Relaxed surfaces of Ta3SiTe6 (Pnma)

Miller indices refer to the conventional cell with roughly a = 6.4 Å, b = 14.7 Å, c = 11.6 Å. A slab's termination, or an adsorbate's site, needn't be the most stable one. Unless it was free, the lattice is the bulk crystal's, which may come from another functional.

A (010) slab (4 Si, 12 Ta and 24 Te atoms), relaxed in r2SCAN+rVV10:
40
Lattice="6.3662 0 0 0 11.506 0 0 0 25.7903" pbc="T T F"
Te 4.473 1.803 7.467
Te 1.29 3.95 7.467
Te 4.118 5.784 7.523
Te 0.977 7.845 7.45
Te 4.161 9.414 7.45
Te 0.935 11.475 7.523
Si 2.705 0.865 9.325
Ta 0.195 2.161 9.346
Ta 3.378 3.592 9.346
Si 5.888 4.888 9.325
Ta 1.938 6.119 9.347
Ta 5.319 7.641 9.347
Ta 2.136 9.618 9.347
Ta 5.121 11.14 9.347
Te 4.468 1.797 11.207
Te 1.284 3.956 11.207
Te 4.123 5.775 11.153
Te 0.977 7.843 11.239
Te 4.16 9.416 11.239
Te 0.94 11.484 11.153
Te 5.426 0.022 14.637
Te 2.206 2.09 14.551
Te 5.389 3.663 14.551
Te 2.243 5.731 14.637
Te 5.082 7.55 14.583
Te 1.899 9.709 14.583
Ta 1.246 0.366 16.443
Ta 4.23 1.888 16.443
Ta 1.047 3.865 16.443
Ta 4.429 5.387 16.443
Ta 2.988 7.914 16.444
Ta 6.171 9.345 16.444
Si 0.478 6.618 16.465
Si 3.661 10.641 16.465
Te 5.431 0.031 18.267
Te 2.206 2.092 18.34
Te 5.389 3.661 18.34
Te 2.248 5.722 18.267
Te 5.076 7.556 18.323
Te 1.893 9.703 18.323
